Relaxed structures: I-42d MgSiAs2(001) on Fd-3m Si(100)

2 cells of MgSiAs2(001) on 5 of Si(100), with [1-10] along [01-3]; the film is strained by +2.9% and +2.9% in the plane and −4.3% along its normal. The learned potential PET-MAD placed the film on the substrate, for up to three pairs of terminations. DFT then relaxed up to 6 Å on each side of the interface, with the rest of the substrate held and the rest of the film rigid, and the same atoms of each slab alone.

The interface (36 As, 10 H, 18 Mg and 103 Si atoms), relaxed in r2SCAN+rVV10:
167
Lattice="3.8403 7.6806 0 -7.6806 3.8403 0 0 0 60.48" pbc="T T F"
H -1.918 1.659 6.643
H -5.758 5.5 6.643
H -1.918 5.5 6.643
H 1.923 5.5 6.643
H -1.918 9.34 6.643
H -5.766 3.691 7.793
H -1.926 3.691 7.793
H -5.766 7.531 7.793
H -1.926 7.531 7.793
H 1.915 7.531 7.793
Si -1.921 2.223 8.017
Si -5.761 6.063 8.017
Si -1.92 6.063 8.017
Si 1.92 6.063 8.017
Si -1.921 9.904 8.017
Si -0.001 1.895 9.308
Si -3.842 5.736 9.308
Si -0.001 5.736 9.308
Si -3.842 9.576 9.308
Si -0.001 9.576 9.308
Si -3.84 3.818 10.664
Si 0 3.818 10.664
Si -3.84 7.658 10.664
Si 0 7.658 10.664
Si -3.84 11.498 10.664
Si -5.761 3.842 12.02
Si -1.921 3.842 12.02
Si 1.92 3.842 12.02
Si -1.921 7.683 12.02
Si 1.92 7.683 12.02
Si -1.92 1.92 13.375
Si -5.76 5.76 13.375
Si -1.92 5.76 13.375
Si 1.92 5.76 13.375
Si -1.92 9.601 13.375
Si -3.84 1.92 14.733
Si 0 1.92 14.733
Si -3.84 5.76 14.733
Si 0 5.76 14.733
Si -3.84 9.601 14.733
Si 0 0 16.09
Si -3.84 3.84 16.09
Si 0 3.84 16.09
Si -3.84 7.681 16.09
Si 0 7.681 16.09
Si -5.76 3.84 17.448
Si -1.92 3.84 17.448
Si 1.92 3.84 17.448
Si -1.92 7.681 17.448
Si 1.92 7.681 17.448
Si -1.92 1.92 18.806
Si -5.76 5.76 18.806
Si -1.92 5.76 18.806
Si 1.92 5.76 18.806
Si -1.92 9.601 18.806
Si -3.84 1.92 20.164
Si 0 1.92 20.164
Si -3.84 5.76 20.164
Si 0 5.76 20.164
Si -3.84 9.601 20.164
Si 0 0 21.521
Si -3.84 3.84 21.521
Si 0 3.84 21.521
Si -3.84 7.681 21.521
Si 0 7.681 21.521
Si -5.76 3.84 22.879
Si -1.92 3.84 22.879
Si 1.92 3.84 22.879
Si -1.92 7.681 22.879
Si 1.92 7.681 22.879
Si -1.92 1.92 24.237
Si -5.76 5.76 24.237
Si -1.92 5.76 24.237
Si 1.92 5.76 24.237
Si -1.92 9.601 24.237
Si 0.006 5.679 25.537
Si 0.012 1.872 25.632
Si -3.834 1.99 25.578
Si -3.853 5.872 25.602
Si -3.854 9.546 25.633
Si -0.031 7.642 26.739
Si -3.845 3.979 26.909
Si 0.053 3.808 26.984
Si -3.837 11.436 26.988
Si -3.863 7.699 27.152
Si -1.906 3.947 28.248
Si 1.787 7.611 28.166
Si -5.721 3.763 28.302
Si -1.759 7.696 28.276
Si 1.83 3.841 28.595
Si -2.521 1.938 29.253
Si -1.276 5.808 29.612
Si -1.136 9.568 29.556
Si -6.078 5.556 29.787
Si 1.238 5.933 29.804
As -0.758 1.649 30.848
As -2.625 6.347 31.521
Si -4.596 4.927 31.58
Si 2.236 7.291 31.802
Mg -1.374 9.909 32.053
Mg 0.245 3.595 32.26
As 0.468 8.241 33.138
As -3.67 10.441 33.235
As -1.631 4.974 33.267
As -5.458 6.252 33.357
Mg -2.668 2.778 34.443
Si -6.624 4.593 34.533
Si -0.534 6.601 34.532
Mg -4.441 8.342 34.591
As -0.588 1.85 35.818
As -4.835 3.594 35.766
As 1.096 5.478 35.824
As -2.278 7.535 35.834
Si 0.268 3.659 37.088
Mg -3.573 5.578 37.086
Mg 2.187 7.499 37.086
Si -1.652 9.419 37.088
As -1.58 4.399 38.361
As -5.563 6.762 38.361
As 0.197 8.682 38.361
As -3.5 10.16 38.361
Si -2.613 2.7 39.639
Mg -6.452 4.62 39.635
Mg -0.691 6.54 39.635
Si -4.533 8.461 39.639
As -0.912 1.666 40.913
As -4.313 3.733 40.913
As 1.448 5.653 40.913
As -2.832 7.426 40.913
Mg 0.267 3.658 42.189
Si -3.572 5.579 42.191
Si 2.188 7.499 42.191
Mg -1.653 9.419 42.189
As -1.723 4.842 43.464
As -5.42 6.319 43.465
As 0.34 8.24 43.465
As -3.643 10.602 43.464
Mg -2.611 2.7 44.738
Si -6.453 4.62 44.742
Si -0.693 6.54 44.742
Mg -4.531 8.46 44.738
As -0.473 1.812 46.017
As -4.752 3.586 46.016
As 1.008 5.506 46.016
As -2.393 7.573 46.017
Si 0.268 3.659 47.294
Mg -3.573 5.578 47.292
Mg 2.187 7.499 47.292
Si -1.652 9.419 47.294
As -1.58 4.413 48.535
As -3.501 10.174 48.535
As -5.584 6.737 48.598
As 0.177 8.657 48.598
Si -2.588 2.716 49.798
Si -4.508 8.476 49.798
Mg -6.491 4.581 49.913
Mg -0.731 6.501 49.913
As -4.277 3.723 51.115
As 1.483 5.643 51.115
As -0.952 1.704 51.194
As -2.873 7.464 51.194
Si -4.165 5.768 52.239
Si 1.596 7.688 52.239
Mg 0.699 3.499 52.398
Mg -1.221 9.259 52.398
As -5.636 5.732 53.851
As 0.124 7.652 53.851

The strained slab of I-42d MgSiAs2(001) alone (36 As, 18 Mg and 18 Si atoms), relaxed in r2SCAN+rVV10:
72
Lattice="3.8403 7.6806 0 -7.6806 3.8403 0 0 0 38.4" pbc="T T F"
As -1.603 1.952 7.613
As -3.527 7.716 7.616
Mg 0.15 3.247 8.919
Mg -1.771 9.007 8.919
Si -3.408 6.182 9.16
Si 2.352 8.103 9.161
As -1.679 4.886 10.163
As -3.599 10.647 10.163
As -5.454 6.275 10.292
As 0.307 8.196 10.292
Mg -2.639 2.739 11.431
Mg -4.559 8.499 11.43
Si -6.447 4.576 11.59
Si -0.687 6.497 11.59
As -0.502 1.822 12.787
As -4.735 3.573 12.841
As 1.026 5.493 12.841
As -2.423 7.582 12.788
Si 0.263 3.653 14.096
Mg -3.579 5.572 14.094
Mg 2.182 7.492 14.094
Si -1.658 9.413 14.096
As -1.586 4.393 15.37
As -5.569 6.756 15.369
As 0.192 8.676 15.369
As -3.506 10.154 15.37
Si -2.619 2.694 16.647
Mg -6.457 4.614 16.643
Mg -0.697 6.534 16.643
Si -4.539 8.455 16.647
As -0.917 1.66 17.921
As -4.318 3.727 17.922
As 1.442 5.647 17.922
As -2.837 7.42 17.921
Mg 0.261 3.652 19.197
Si -3.578 5.573 19.2
Si 2.183 7.493 19.2
Mg -1.659 9.413 19.197
As -1.728 4.836 20.472
As -5.426 6.314 20.473
As 0.335 8.234 20.473
As -3.648 10.597 20.472
Mg -2.617 2.693 21.747
Mg -4.537 8.454 21.747
Si -6.459 4.614 21.75
Si -0.698 6.534 21.75
As -0.478 1.807 23.025
As -4.758 3.58 23.024
As 1.003 5.5 23.024
As -2.398 7.567 23.025
Si 0.263 3.653 24.303
Mg -3.579 5.572 24.301
Mg 2.182 7.492 24.301
Si -1.658 9.413 24.303
As -1.586 4.407 25.543
As -3.506 10.168 25.543
As -5.589 6.731 25.607
As 0.171 8.651 25.607
Si -2.594 2.71 26.806
Si -4.514 8.47 26.806
Mg -6.497 4.575 26.922
Mg -0.736 6.495 26.922
As -4.283 3.717 28.123
As 1.478 5.637 28.123
As -0.958 1.698 28.202
As -2.878 7.458 28.202
Si -4.17 5.761 29.248
Si 1.59 7.682 29.248
Mg 0.694 3.493 29.407
Mg -1.226 9.253 29.407
As -5.642 5.726 30.86
As 0.119 7.646 30.86
